Relaxed surfaces of TiWC2 (P63/mmc)

Miller indices refer to the conventional cell with roughly a = 3.0 Å, c = 10.3 Å. A slab's termination, or an adsorbate's site, needn't be the most stable one. Unless it was free, the lattice is the bulk crystal's, which may come from another functional.

A (10-10) slab (12 C, 6 Ti and 6 W atoms), relaxed in RPBE:
24
Lattice="3.0379 0 0 0 10.351 0 0 0 23.5098" pbc="T T F"
W 1.519 7.763 7.64
C 0 6.414 8.239
C 0 9.113 8.239
Ti 1.519 5.21 9.205
Ti 1.519 10.316 9.205
C 0 1.283 9.947
C 0 3.892 9.947
W 0 7.763 10.069
W 1.519 2.588 10.795
C 1.519 6.439 10.9
C 1.519 9.087 10.9
Ti 0 0 11.755
Ti 0 5.176 11.755
C 1.519 1.264 12.609
C 1.519 3.912 12.609
W 1.519 7.763 12.714
W 0 2.588 13.441
C 0 6.459 13.563
C 0 9.068 13.563
Ti 1.519 0.035 14.305
Ti 1.519 5.141 14.305
C 0 1.238 15.27
C 0 3.937 15.27
W 1.519 2.588 15.87

A (10-10) slab with N added as an adsorbate (24 C, 1 N, 12 Ti and 12 W atoms), relaxed in RPBE with the first 32 atoms held:
49
Lattice="6.0759 0 0 0 10.351 0 0 0 23.5098" pbc="T T F"
W 1.519 7.763 6.39
W 4.557 7.763 6.39
C 0 6.414 6.989
C 3.038 6.414 6.989
C 0 9.113 6.989
C 3.038 9.113 6.989
Ti 1.519 5.21 7.955
Ti 4.557 5.21 7.955
Ti 1.519 10.316 7.955
Ti 4.557 10.316 7.955
C 0 1.283 8.697
C 3.038 1.283 8.697
C 0 3.892 8.697
C 3.038 3.892 8.697
W 0 7.763 8.819
W 3.038 7.763 8.819
W 1.519 2.588 9.545
W 4.557 2.588 9.545
C 1.519 6.439 9.65
C 4.557 6.439 9.65
C 1.519 9.087 9.65
C 4.557 9.087 9.65
Ti 0 0 10.505
Ti 3.038 0 10.505
Ti 0 5.176 10.505
Ti 3.038 5.176 10.505
C 1.519 1.264 11.359
C 4.557 1.264 11.359
C 1.519 3.912 11.359
C 4.557 3.912 11.359
W 1.519 7.763 11.464
W 4.557 7.763 11.464
W 0 2.588 12.15
W 3.038 2.588 12.2
C 0 6.454 12.314
C 3.038 6.456 12.315
C 0 9.073 12.314
C 3.038 9.07 12.314
Ti 1.537 0.066 13.059
Ti 4.539 0.066 13.059
Ti 1.537 5.11 13.059
Ti 4.539 5.11 13.059
C 0 1.274 13.9
C 0 3.902 13.899
C 3.038 1.275 14.075
C 3.038 3.901 14.075
W 1.389 2.588 14.784
W 4.687 2.588 14.784
N 0 2.588 16.143

A (10-10) slab with N added as an adsorbate (24 C, 1 N, 12 Ti and 12 W atoms), relaxed in RPBE with the first 32 atoms held:
49
Lattice="6.0759 0 0 0 10.351 0 0 0 23.5098" pbc="T T F"
W 1.519 7.763 6.39
W 4.557 7.763 6.39
C 0 6.414 6.989
C 3.038 6.414 6.989
C 0 9.113 6.989
C 3.038 9.113 6.989
Ti 1.519 5.21 7.955
Ti 4.557 5.21 7.955
Ti 1.519 10.316 7.955
Ti 4.557 10.316 7.955
C 0 1.283 8.697
C 3.038 1.283 8.697
C 0 3.892 8.697
C 3.038 3.892 8.697
W 0 7.763 8.819
W 3.038 7.763 8.819
W 1.519 2.588 9.545
W 4.557 2.588 9.545
C 1.519 6.439 9.65
C 4.557 6.439 9.65
C 1.519 9.087 9.65
C 4.557 9.087 9.65
Ti 0 0 10.505
Ti 3.038 0 10.505
Ti 0 5.176 10.505
Ti 3.038 5.176 10.505
C 1.519 1.264 11.359
C 4.557 1.264 11.359
C 1.519 3.912 11.359
C 4.557 3.912 11.359
W 1.519 7.763 11.464
W 4.557 7.763 11.464
W 3.039 2.587 12.201
W 6.075 2.607 12.197
C 0 6.461 12.313
C 3.038 6.471 12.304
C 0 9.066 12.306
C 3.038 9.072 12.331
Ti 1.532 0.012 13.041
Ti 4.544 0.011 13.041
Ti 1.531 5.15 13.055
Ti 4.545 5.15 13.055
C 0 3.886 13.947
C 3.038 1.233 14.016
C 3.038 4.019 14.066
C 0 0.955 14.406
W 1.568 2.599 14.62
W 4.507 2.597 14.619
N 0 1.601 15.601
